Relaxed structures from a DFT study of a Ge dangling bond (backed by two Ge and one Si) near the interface of SiO2 on relaxed Si0.25Ge0.75(001)

They can include metastable forms and reference structures, such as a clean host or a free molecule. Learned potentials proposed many of the starting structures, and made any amorphous part.

A periodic cell (Ge140H7O144Si132, net moment 1 μB), relaxed in HSE06:
423
Lattice="11.2212 11.2212 0 -11.2212 11.2212 0 0.0683 0.5976 30.4881" pbc="T T T"
O -0.651 5.575 0.111
O -0.678 16.784 0.101
O -0.079 0.308 0.364
O -5.818 9.303 0.447
O -7.623 11.121 0.445
O -0.072 11.532 0.363
Ge 1.669 7.422 0.49
O 5.393 9.287 0.458
O 3.594 11.103 0.464
Ge -4.521 12.441 0.501
Ge 6.682 12.391 0.498
Ge 1.661 18.628 0.485
Si 4.79 4.822 0.73
Si -4.531 6.382 0.741
Si 4.801 16.044 0.726
Si -4.534 17.586 0.742
Si 0.978 1.477 0.802
Si -1.13 10.373 0.829
Si 10.09 10.365 0.826
Si 0.985 12.698 0.808
Si -1.58 4.499 0.895
Si -1.589 15.7 0.896
Si -5.328 8.379 1.713
Si 5.893 8.364 1.72
Si -8.45 11.595 1.81
Si 2.77 11.592 1.825
Ge 2.901 5.814 1.877
Ge -5.552 14.167 1.947
Ge 5.675 14.153 1.928
Ge 2.908 17.033 1.874
Ge 0.101 8.643 1.966
Ge -2.867 11.431 2.025
Ge 8.348 11.408 2.027
Ge 0.101 19.857 1.962
Ge -0.158 3.037 2.1
Ge -0.151 14.258 2.103
Ge -2.899 5.753 2.331
Ge -2.9 16.963 2.332
Ge 1.459 4.402 3.334
Ge -6.927 7.278 3.273
Ge 4.293 7.272 3.279
Ge -4.16 9.826 3.315
Ge 7.063 9.815 3.32
Ge -9.633 10.023 3.307
Ge 1.586 10.023 3.316
Ge -7.056 12.825 3.332
Ge 4.173 12.832 3.329
Ge 1.465 15.625 3.335
Ge -1.359 7.278 3.428
Ge -1.36 18.493 3.425
Ge -1.511 1.605 3.508
Ge -1.503 12.83 3.516
Ge -4.206 15.417 3.598
Ge 7.019 15.412 3.583
Ge 0.044 0.142 4.733
Si -8.305 8.626 4.748
Ge -5.625 11.312 4.68
Ge 5.596 11.309 4.681
Ge 0.046 11.364 4.742
Si 2.827 3.01 4.767
Ge -5.648 5.758 4.775
Ge 0.034 5.785 4.777
Ge 5.571 5.762 4.787
Si -2.741 8.617 4.833
Si 2.916 8.624 4.752
Si 8.481 8.611 4.834
Si 2.833 14.23 4.765
Ge 0.036 17.006 4.776
Si -2.78 2.941 4.989
Si -2.778 14.164 4.994
Ge 1.435 1.595 6.136
Ge -4.159 7.169 6.144
Ge 1.476 7.224 6.125
Si -6.984 9.979 6.148
Ge 1.441 12.817 6.137
Ge 1.477 18.447 6.123
Si -1.358 4.382 6.199
Si 4.18 4.372 6.167
Ge 7.064 7.17 6.15
Si -1.356 9.988 6.164
Si 4.237 9.979 6.15
Si 9.867 9.986 6.161
Ge -4.221 12.708 6.19
Ge 7 12.707 6.187
Si -1.356 15.605 6.201
Si 4.184 15.596 6.164
Ge -5.587 8.599 7.539
Ge 5.634 8.601 7.542
Ge -8.369 11.379 7.545
Ge 2.854 11.379 7.548
Ge -5.629 14.189 7.549
Ge 5.593 14.19 7.547
Ge 0.029 2.986 7.571
Ge -2.758 5.765 7.579
Ge 2.827 5.774 7.566
Ge 0.03 8.6 7.561
Ge -2.749 11.345 7.58
Ge 8.473 11.345 7.577
Ge 0.033 14.208 7.571
Ge -2.757 16.986 7.581
Ge 2.828 16.996 7.563
Ge 0.03 19.822 7.559
Ge -1.38 1.58 8.992
Ge 1.444 4.36 9.003
Ge -6.996 7.202 8.973
Ge -1.389 7.202 9.004
Ge 4.225 7.202 8.974
Ge -9.762 9.974 8.998
Ge -4.16 9.951 8.995
Ge 1.46 9.974 8.999
Ge 7.062 9.953 8.996
Ge -7.015 12.808 9.008
Ge -1.378 12.802 8.992
Ge 4.207 12.809 9.009
Ge -4.166 15.554 8.985
Ge 1.446 15.583 9.003
Ge 7.055 15.554 8.984
Ge -1.388 18.424 9.004
Ge -0.001 5.744 10.4
Si -2.787 8.589 10.4
Si 2.859 8.586 10.395
Ge -5.575 11.383 10.396
Ge 0.031 11.381 10.411
Ge 5.647 11.385 10.397
Si -8.376 14.218 10.406
Si -2.749 14.191 10.388
Si 2.846 14.219 10.406
Si 8.471 14.191 10.389
Ge -5.607 16.98 10.374
Ge 0.001 16.966 10.4
Ge 5.614 16.979 10.373
Si -2.786 19.81 10.4
Si 2.859 19.807 10.395
Ge 0.03 22.602 10.411
Si -6.977 9.967 11.745
Si -1.409 9.966 11.734
Si 4.245 9.968 11.745
Si -1.409 21.188 11.734
Si -1.396 4.333 11.773
Ge -4.193 7.182 11.772
Ge 1.455 7.156 11.758
Ge -9.761 12.835 11.801
Ge -4.136 12.82 11.791
Ge 1.461 12.835 11.801
Ge 7.085 12.821 11.792
Si -7.004 15.595 11.763
Si -1.396 15.555 11.773
Si 4.218 15.595 11.763
Ge -4.192 18.404 11.773
Ge 1.456 18.377 11.759
Ge -2.795 5.724 13.145
Ge -0.037 8.549 13.085
Ge -8.307 11.386 13.146
Ge 2.915 11.387 13.145
Ge -2.794 16.945 13.145
Ge -0.037 19.77 13.085
Ge 0.019 3.014 13.221
Ge 2.831 5.717 13.207
Ge -5.636 8.579 13.189
Ge 5.585 8.58 13.189
Ge -2.73 11.364 13.183
Ge 8.491 11.365 13.183
Ge 0.019 14.236 13.221
Ge -5.564 14.281 13.159
Ge 5.657 14.281 13.161
Ge 2.832 16.938 13.207
Ge 1.4 9.96 14.412
Ge 1.4 21.181 14.413
Ge -1.383 7.093 14.546
Ge -1.383 18.315 14.547
Ge 4.133 7.201 14.636
Ge -4.129 9.918 14.575
Ge 7.093 9.918 14.575
Ge -6.878 12.829 14.574
Ge -1.377 12.822 14.636
Ge 4.343 12.828 14.574
Ge 9.844 12.822 14.637
Ge 4.133 18.422 14.637
Ge 1.452 4.345 14.727
Ge 1.452 15.566 14.728
Ge -4.219 15.682 14.681
Ge 7.002 15.682 14.682
Si -2.71 8.524 15.931
Si 2.656 8.606 15.925
Ge 0.098 11.347 15.941
Si -2.71 19.745 15.932
Si 2.655 19.827 15.926
Ge 0.098 22.568 15.942
Ge -5.458 11.368 15.99
Ge 5.762 11.368 15.99
Si -8.325 14.098 16.038
Si 2.897 14.097 16.038
Si -2.791 14.241 15.99
Si 8.43 14.241 15.99
Ge 0.013 5.819 16.131
Ge 5.567 5.93 16.137
Ge 0.013 17.041 16.131
Ge 5.567 17.151 16.138
Ge -7.447 10.383 17.028
Ge 3.774 10.382 17.028
Si -0.908 9.518 17.099
Si -9.168 12.093 17.115
Si 2.053 12.092 17.116
Si -0.908 20.74 17.1
Si 0.822 7.837 17.256
Si -4.007 12.777 17.34
Si 7.214 12.777 17.34
Si 0.822 19.058 17.257
Si -4.156 7.386 17.428
Si 7.064 7.386 17.427
Si -6.95 15.524 17.376
Si 4.272 15.523 17.377
Ge -1.309 4.205 17.488
Ge -1.31 15.426 17.487
H -0.289 3.162 17.968
H -0.289 14.384 17.967
O -2.808 12.141 18.297
O 8.412 12.14 18.296
O -3.467 6.271 18.378
O -3.468 17.492 18.378
O 3.304 5.076 18.496
O -4.72 8.543 18.462
O 6.5 8.543 18.462
H -7.249 10.028 18.499
H 3.973 10.028 18.499
Si -5.675 13.896 18.534
Si 5.546 13.894 18.535
O 3.303 16.298 18.495
O -1.33 9.959 18.631
O -1.329 21.181 18.632
O -9.361 12.047 18.773
O 1.86 12.047 18.774
O 1.01 7.712 18.906
O 1.011 18.933 18.907
O -6.863 12.842 18.956
O 4.358 12.84 18.959
Si -2.334 5.497 19.226
Si -2.334 16.719 19.224
Si -2.21 11.092 19.373
Si 9.01 11.092 19.374
O 0.903 16.45 19.649
O 0.904 5.23 19.652
Si -8.292 12.82 19.711
Si 2.929 12.82 19.713
Si 2.392 4.634 19.76
O -1.273 6.599 19.784
Si 2.392 15.855 19.758
O -1.274 17.82 19.782
O 2.284 3.054 19.859
O 2.284 14.275 19.859
O -5.012 14.4 19.92
O 6.213 14.398 19.92
Si 0.326 6.708 19.975
Si -4.559 9.161 19.951
Si 6.661 9.161 19.951
O -3.506 10.377 20.035
O 7.715 10.377 20.035
Si 0.326 17.927 19.974
O -3.068 4.818 20.507
O -6.003 9.695 20.483
O 5.218 9.696 20.485
O -1.247 11.836 20.464
O 9.972 11.838 20.465
O -3.069 16.039 20.506
O -4.071 8.016 21.003
O 7.149 8.015 21.003
Si -4.512 15.484 20.986
Si 6.71 15.481 20.987
O -5.63 16.648 21.055
O 5.59 16.643 21.057
O 2.997 5.138 21.156
O -8.026 12.223 21.17
O 3.193 12.224 21.173
O 2.996 16.361 21.154
O 3.986 7.52 21.275
O 3.99 18.74 21.276
O 0.669 7.155 21.483
O 0.668 18.371 21.483
Si 4.233 5.986 21.709
Si -6.789 9.004 21.729
Si 4.431 9.004 21.73
Si 4.233 17.205 21.71
Si -0.65 11.473 21.936
Si 10.572 11.476 21.936
O -8.082 9.841 22.189
O 3.14 9.842 22.192
O -1.148 9.961 22.171
O -10.261 11.466 22.171
O 0.96 11.467 22.176
O -1.149 21.185 22.169
Si -8.654 11.353 22.364
Si 2.567 11.355 22.368
O -4.365 14.715 22.384
O 6.858 14.711 22.385
Si -4.281 8.007 22.611
Si 6.94 8.006 22.61
O -5.673 8.809 22.913
O 5.546 8.804 22.914
O -1.304 12.467 23.021
O 9.923 12.472 23.022
Si 0.508 6.908 23.067
Si 0.507 18.127 23.068
O -4.328 6.496 23.164
O -4.323 17.716 23.164
O 4.218 5.837 23.317
O 4.214 17.056 23.317
O -0.197 5.493 23.385
O -3.066 8.692 23.371
O 8.152 8.697 23.369
O -0.194 16.711 23.39
Si -1.547 9.153 23.495
Si -1.549 20.374 23.492
O -0.466 8.002 23.719
O -0.471 19.221 23.714
O 1.931 7.001 23.81
O -8.116 11.875 23.798
O 3.105 11.878 23.802
O 1.928 18.224 23.811
Si -4.643 14.273 23.904
Si 6.582 14.272 23.906
O -6.016 13.447 24.053
O 5.217 13.434 24.058
O -3.491 13.236 24.345
Si -1.882 13.18 24.346
O -1.333 3.458 24.366
O 7.742 13.245 24.351
Si 9.35 13.183 24.35
O -1.353 14.679 24.353
Si 3.208 6.305 24.493
Si 3.207 17.53 24.493
Si -1.079 5.002 24.645
Si -1.083 16.218 24.646
Si -4.05 5.927 24.657
Si -4.047 17.148 24.658
O -2.452 5.832 24.828
O -1.544 10.074 24.783
O -4.652 15.645 24.785
O 6.563 15.646 24.783
O -2.448 17.058 24.832
O -1.543 21.295 24.78
Si -7.13 12.604 24.86
Si 4.095 12.601 24.864
O 2.8 5.007 25.345
O 2.801 16.237 25.353
O 3.935 18.609 25.443
O 3.934 7.378 25.452
O -4.695 6.988 25.71
O 6.528 6.986 25.709
O -1.407 12.444 25.706
O 9.824 12.44 25.708
O -8.018 13.661 25.684
O 3.214 13.669 25.684
O -6.458 11.581 25.937
O 4.756 11.574 25.945
O -0.252 5.17 26.013
Si -0.992 10.914 26.002
Si 10.234 10.909 26
O -0.258 16.365 26.016
O 0.62 10.783 26.114
O 0.625 21.993 26.111
Si 3.219 3.873 26.403
Si -6.028 7.597 26.438
Si 5.195 7.587 26.443
Si 3.228 15.101 26.406
O -5.997 9.163 26.861
O 5.226 9.153 26.867
O -6.575 15.413 27.081
O 4.659 15.423 27.077
Si -6.703 10.59 27.21
Si 4.512 10.577 27.213
O -1.635 10.306 27.357
O 9.589 10.301 27.353
O -8.308 10.446 27.375
O 2.907 10.419 27.369
Si -9.794 11.026 27.498
Si 1.431 11.022 27.499
O 2.179 3.837 27.61
Si -0.492 5.086 27.597
O 2.193 15.06 27.618
Si -0.496 16.282 27.601
O 5.022 6.707 27.79
O -9.908 12.597 27.803
O 1.351 12.594 27.81
O 5.012 17.942 27.786
O -1.993 5.59 27.956
O -2.002 16.77 27.962
O -0.283 3.562 28.144
O -0.269 14.761 28.148
Si -5.987 16.379 28.226
Si 5.241 16.396 28.22
O 0.581 6.094 28.284
O 6.801 15.989 28.344
O 0.57 17.3 28.283
Si 1.169 2.865 28.38
Si 1.19 14.081 28.387
O -4.432 15.953 28.356
O -6.168 11.172 28.644
Si -0.917 9.756 28.695
O 0.642 10.229 28.668
O 5.037 11.157 28.652
Si -0.914 20.97 28.691
O 0.645 21.443 28.665
O -0.875 8.159 28.863
O -0.878 19.373 28.856
Si -3.149 5.44 29.07
Si -3.158 16.621 29.078
Si 0.177 7.085 29.502
Si 0.163 18.292 29.5
O -3.687 6.835 29.744
H 7.434 13.543 29.741
O -6.708 16.202 29.661
O 4.525 16.208 29.655
O -3.689 18.022 29.748
O 1.555 2.833 29.939
O -1.716 10.389 29.939
O 9.506 10.382 29.934
O 1.571 14.053 29.948
O -2.551 4.485 30.254
Si -6.101 11.346 30.28
Si 5.109 11.327 30.288
O -2.561 15.664 30.264
H 2.745 9.034 30.439
H 2.734 20.24 30.424

A periodic cell (Ge140H7O144Si132, charge -1), relaxed in HSE06:
423
Lattice="11.2212 11.2212 0 -11.2212 11.2212 0 0.0683 0.5976 30.4881" pbc="T T T"
O -0.657 5.575 0.11
Ge -4.357 12.547 0.092
O -0.619 16.802 0.131
O -0.076 0.308 0.376
O -0.084 11.52 0.373
Ge 1.672 7.415 0.509
O -5.837 9.293 0.455
O 5.388 9.289 0.468
O -7.619 11.109 0.46
O 3.591 11.11 0.462
Ge 6.683 12.391 0.509
Ge 1.688 18.653 0.497
Si -4.531 6.389 0.749
Si 4.805 16.049 0.732
Si 0.991 1.471 0.811
Si 10.094 10.365 0.84
Si 0.963 12.693 0.808
Si -6.396 15.994 0.752
Si -4.532 17.588 0.75
Si -1.577 4.497 0.903
Si -1.174 10.387 0.853
Si -1.569 15.727 0.897
Si -5.324 8.395 1.715
Si 5.888 8.359 1.728
Si -8.426 11.602 1.814
Si 2.758 11.592 1.821
Ge -5.468 14.051 1.843
Ge 2.923 5.796 1.869
Ge -2.97 11.484 1.933
Ge 5.672 14.155 1.934
Ge 2.91 17.036 1.882
Ge 0.087 8.647 1.963
Ge 8.35 11.408 2.038
Ge 0.11 19.861 1.975
Ge -0.147 3.037 2.102
Ge -0.17 14.249 2.109
Ge -2.896 5.753 2.336
Ge -2.9 16.962 2.339
Ge 1.472 4.402 3.338
Ge -6.917 7.28 3.276
Ge 4.291 7.263 3.284
Ge 7.061 9.813 3.325
Ge -4.136 9.85 3.295
Ge -9.623 10.034 3.309
Ge 1.578 10.02 3.315
Ge 4.165 12.831 3.328
Ge -7.02 12.855 3.306
Ge 1.457 15.617 3.328
Ge -1.357 7.28 3.435
Ge -1.359 18.492 3.427
Ge -1.504 1.607 3.511
Ge -1.55 12.796 3.476
Ge -4.226 15.375 3.547
Ge 7.02 15.413 3.588
Ge 0.048 0.141 4.737
Si -8.303 8.626 4.749
Si 2.914 8.622 4.749
Ge -5.626 11.311 4.661
Ge 5.592 11.308 4.68
Ge 0.025 11.37 4.722
Si 2.843 2.999 4.757
Ge 5.583 5.738 4.764
Ge -5.649 5.759 4.779
Ge 0.036 5.781 4.775
Si -2.751 8.624 4.824
Si 8.482 8.609 4.837
Si 2.828 14.23 4.764
Ge 0.036 17.002 4.776
Si -2.778 2.941 4.991
Si -2.783 14.16 4.969
Ge 1.443 1.598 6.131
Ge -4.155 7.171 6.141
Ge 1.476 7.222 6.125
Si -6.978 9.984 6.141
Si 4.234 9.975 6.148
Ge 1.429 12.811 6.125
Ge -4.16 18.378 6.138
Ge 1.479 18.445 6.12
Si -1.355 4.382 6.201
Si 4.184 4.37 6.159
Si -1.358 9.986 6.157
Si 9.867 9.987 6.162
Ge -4.223 12.707 6.174
Ge 6.999 12.706 6.186
Si -1.362 15.595 6.188
Si 4.182 15.593 6.163
Ge -5.587 8.6 7.534
Ge 5.636 8.593 7.533
Ge -8.366 11.377 7.541
Ge 2.848 11.379 7.54
Ge -5.626 14.185 7.541
Ge 5.592 14.188 7.547
Ge 0.033 2.982 7.569
Ge -2.759 5.764 7.577
Ge 2.831 5.771 7.559
Ge 0.027 8.601 7.556
Ge -2.752 11.348 7.57
Ge 8.472 11.344 7.577
Ge 0.029 14.206 7.564
Ge -2.756 16.98 7.573
Ge 2.828 16.995 7.562
Ge 0.031 19.819 7.557
Ge -1.38 1.58 8.99
Ge 1.446 4.36 8.999
Ge -6.995 7.203 8.97
Ge -1.389 7.202 9.001
Ge 4.225 7.2 8.971
Ge 7.06 9.948 8.99
Ge -9.76 9.973 8.995
Ge -4.159 9.952 8.989
Ge 1.458 9.972 8.995
Ge -7.014 12.808 9.003
Ge -1.381 12.8 8.986
Ge 4.203 12.806 9.004
Ge -4.166 15.55 8.979
Ge 1.443 15.58 8.997
Ge 7.056 15.552 8.982
Ge -1.39 18.42 8.999
Ge 0 5.743 10.396
Si -2.788 8.589 10.397
Si 2.859 8.585 10.392
Ge -5.575 11.382 10.391
Ge 0.029 11.381 10.407
Ge 5.645 11.381 10.392
Si -8.375 14.217 10.403
Si -2.749 14.19 10.385
Si 2.844 14.218 10.403
Si 8.471 14.189 10.388
Ge -5.606 16.977 10.37
Ge -0.001 16.964 10.396
Ge 5.614 16.979 10.371
Si -2.787 19.808 10.396
Si 2.859 19.806 10.393
Ge 0.03 22.6 10.408
Si -6.976 9.967 11.743
Si -1.41 9.966 11.732
Si 4.244 9.966 11.744
Si -1.41 21.186 11.732
Si -1.396 4.333 11.771
Ge -4.193 7.181 11.77
Ge 1.455 7.155 11.756
Ge -9.76 12.834 11.798
Ge -4.136 12.818 11.788
Ge 1.46 12.834 11.798
Ge 7.083 12.818 11.789
Si -7.004 15.594 11.76
Si -1.396 15.553 11.771
Si 4.216 15.594 11.76
Ge -4.193 18.402 11.77
Ge 1.455 18.376 11.755
Ge -2.795 5.724 13.143
Ge -0.037 8.549 13.083
Ge -8.307 11.386 13.143
Ge 2.914 11.386 13.144
Ge -2.795 16.944 13.143
Ge -0.037 19.769 13.083
Ge 0.019 3.013 13.219
Ge 2.831 5.716 13.205
Ge -5.636 8.579 13.187
Ge 5.585 8.578 13.187
Ge -2.731 11.364 13.182
Ge 8.49 11.363 13.181
Ge 0.019 14.235 13.22
Ge -5.563 14.279 13.157
Ge 5.656 14.279 13.158
Ge 2.83 16.937 13.205
Ge 1.4 9.959 14.412
Ge 1.4 21.181 14.411
Ge -1.383 7.094 14.546
Ge -1.383 18.315 14.546
Ge 4.132 7.201 14.634
Ge -4.129 9.917 14.575
Ge 7.092 9.917 14.575
Ge -6.878 12.828 14.572
Ge -1.377 12.821 14.635
Ge 4.342 12.827 14.573
Ge 9.843 12.82 14.634
Ge 4.132 18.422 14.634
Ge 1.452 4.344 14.726
Ge 1.451 15.565 14.726
Ge -4.219 15.68 14.68
Ge 7.001 15.68 14.68
Si -2.71 8.524 15.933
Si 2.655 8.605 15.926
Ge 0.098 11.346 15.942
Si -2.709 19.745 15.933
Si 2.655 19.827 15.925
Ge 0.099 22.568 15.941
Ge -5.458 11.367 15.99
Ge 5.762 11.367 15.99
Si -8.325 14.097 16.037
Si 2.895 14.096 16.038
Si -2.792 14.239 15.99
Si 8.428 14.238 15.989
Ge 0.013 5.819 16.13
Ge 5.566 5.929 16.136
Ge 0.013 17.041 16.131
Ge 5.565 17.15 16.136
Ge -7.447 10.382 17.028
Ge 3.774 10.381 17.028
Si -0.908 9.519 17.102
Si -9.168 12.093 17.116
Si 2.053 12.091 17.117
Si -0.907 20.741 17.101
Si 0.821 7.836 17.257
Si -4.007 12.776 17.341
Si 7.213 12.776 17.341
Si 0.821 19.058 17.257
Si -4.158 7.385 17.427
Si 7.064 7.385 17.426
Si -6.95 15.523 17.375
Si 4.27 15.524 17.375
Ge -1.311 4.204 17.485
Ge -1.311 15.426 17.487
H -0.292 3.163 17.969
H -0.291 14.385 17.971
O -2.81 12.142 18.304
O 8.409 12.142 18.306
O -3.472 6.27 18.379
O -3.47 17.493 18.38
O 3.302 5.076 18.495
O -4.721 8.543 18.462
O 6.5 8.543 18.461
H -7.25 10.028 18.5
H 3.972 10.028 18.5
Si -5.675 13.896 18.534
Si 5.545 13.897 18.532
O 3.301 16.297 18.495
O -1.328 9.962 18.635
O -1.326 21.186 18.634
O -9.36 12.049 18.775
O 1.861 12.045 18.777
O 1.011 7.71 18.908
O 1.01 18.933 18.907
O -6.862 12.842 18.96
O 4.358 12.843 18.962
Si -2.336 5.496 19.222
Si -2.336 16.719 19.225
Si -2.21 11.092 19.379
Si 9.012 11.092 19.379
O 0.901 5.227 19.649
Si -8.291 12.82 19.715
Si 2.929 12.821 19.715
O 0.902 16.452 19.654
Si 2.39 4.635 19.759
O -1.276 6.599 19.779
Si 2.39 15.855 19.759
O -1.276 17.821 19.782
O 2.286 3.055 19.864
O 2.281 14.276 19.86
O -5.007 14.4 19.919
O 6.212 14.403 19.917
Si 0.324 6.705 19.974
Si -4.56 9.159 19.952
Si 6.662 9.158 19.951
O -3.505 10.374 20.038
O 7.719 10.37 20.039
Si 0.324 17.93 19.976
O -3.068 4.819 20.507
O -6.004 9.694 20.486
O 5.22 9.696 20.485
O -1.249 11.837 20.472
O 9.971 11.838 20.473
O -3.071 16.042 20.509
O -4.073 8.012 21.003
O 7.146 8.008 21.001
Si -4.513 15.482 20.988
Si 6.709 15.485 20.985
O -5.636 16.642 21.056
O 5.59 16.648 21.052
O 2.992 5.146 21.153
O -8.025 12.224 21.174
O 3.195 12.229 21.176
O 2.996 16.36 21.154
O 3.991 7.522 21.281
O 3.985 18.741 21.28
O 0.662 7.149 21.483
O 0.663 18.379 21.484
Si 4.23 5.985 21.712
Si -6.79 9.004 21.732
Si 4.436 9.007 21.733
Si 4.232 17.205 21.711
Si -0.647 11.48 21.945
Si 10.574 11.479 21.944
O -8.081 9.843 22.193
O 3.145 9.845 22.193
O -1.147 9.969 22.182
O -10.258 11.47 22.175
O 0.964 11.468 22.176
O -1.147 21.189 22.181
Si -8.651 11.357 22.372
Si 2.57 11.357 22.371
O -4.366 14.712 22.384
O 6.852 14.714 22.382
Si -4.281 8.005 22.611
Si 6.941 8 22.609
O -5.673 8.805 22.914
O 5.555 8.811 22.914
O -1.29 12.481 23.028
O 9.929 12.477 23.031
Si 0.502 6.903 23.068
Si 0.506 18.129 23.069
O -4.324 6.494 23.163
O -4.334 17.712 23.164
O 4.211 5.832 23.318
O 4.218 17.049 23.317
O -0.203 5.488 23.388
O -3.068 8.695 23.367
O 8.164 8.677 23.362
O -0.213 16.72 23.38
Si -1.549 9.154 23.502
Si -1.546 20.374 23.501
O -0.471 7.999 23.716
O -0.454 19.233 23.725
O 1.926 6.997 23.807
O -8.115 11.879 23.804
O 3.108 11.877 23.806
O 1.931 18.207 23.804
Si -4.641 14.27 23.907
Si 6.579 14.274 23.904
O -6.002 13.427 24.052
O 5.212 13.44 24.054
O 7.737 13.244 24.342
O -3.474 13.252 24.348
O -1.337 3.457 24.384
Si -1.867 13.186 24.36
Si 9.346 13.182 24.359
O -1.322 14.681 24.387
Si 3.205 6.309 24.496
Si 3.21 17.521 24.495
Si -1.08 5.002 24.656
Si -4.05 5.928 24.66
Si -1.081 16.23 24.653
Si -4.058 17.146 24.661
O -2.452 5.833 24.832
O -1.551 10.067 24.793
O -4.666 15.645 24.783
O 6.565 15.646 24.783
O -2.459 17.051 24.83
O -1.567 21.292 24.791
Si -7.122 12.6 24.871
Si 4.097 12.604 24.869
O 2.803 5.021 25.36
O 3.931 7.398 25.434
O 2.807 16.228 25.354
O 3.934 18.604 25.44
O -4.698 6.989 25.706
O 6.518 6.99 25.707
O -1.402 12.435 25.714
O 9.803 12.435 25.718
O -8.003 13.678 25.677
O 3.214 13.667 25.689
O -6.463 11.578 25.949
O 4.768 11.583 25.947
O -0.25 5.179 26.019
Si -0.992 10.905 26.013
Si 10.218 10.904 26.011
O -0.245 16.42 26.011
O 0.621 10.771 26.113
O 0.607 21.992 26.11
Si 3.233 3.881 26.412
Si -6.031 7.597 26.439
Si 5.185 7.598 26.44
Si 3.232 15.098 26.415
O -6 9.16 26.853
O 5.221 9.165 26.861
O -6.561 15.426 27.083
O 4.664 15.417 27.083
Si -6.709 10.585 27.229
Si 4.515 10.589 27.218
O -8.322 10.424 27.344
O -1.63 10.3 27.367
O 9.579 10.294 27.365
O 2.909 10.449 27.369
Si -9.794 11.023 27.49
Si 1.425 11.034 27.499
O 2.191 3.835 27.617
Si -0.486 5.083 27.606
O 2.198 15.061 27.626
Si -0.486 16.326 27.598
O 4.995 6.722 27.782
O -9.894 12.598 27.787
O 1.317 12.609 27.786
O 5.012 17.936 27.782
O -1.984 16.837 27.949
O -1.988 5.583 27.963
O -0.274 3.554 28.135
O -0.274 14.797 28.127
Si -5.977 16.4 28.228
Si 5.246 16.393 28.225
O 0.59 6.084 28.294
O -4.409 16.021 28.319
O 6.807 15.99 28.344
O 0.593 17.324 28.289
Si 1.179 2.859 28.38
Si 1.17 14.092 28.381
Si -0.908 9.755 28.709
O 0.648 10.24 28.673
O -6.2 11.143 28.66
O 5.044 11.159 28.658
Si -0.914 20.976 28.704
O 0.641 21.457 28.666
O -0.853 8.156 28.855
O -0.865 19.381 28.878
Si -3.145 5.438 29.079
Si -3.143 16.677 29.065
Si 0.189 7.082 29.511
Si 0.195 18.312 29.515
H 7.433 13.541 29.749
O -6.685 16.214 29.662
O 4.531 16.208 29.66
O -3.688 18.066 29.749
O -3.685 6.832 29.751
O 1.554 2.823 29.939
O 9.506 10.391 29.944
O 1.544 14.045 29.941
O -1.715 10.369 29.951
O -2.524 15.73 30.238
O -2.549 4.48 30.261
Si 5.108 11.328 30.298
Si -6.053 11.386 30.312
H 2.742 9.029 30.448
H 2.763 20.271 30.456
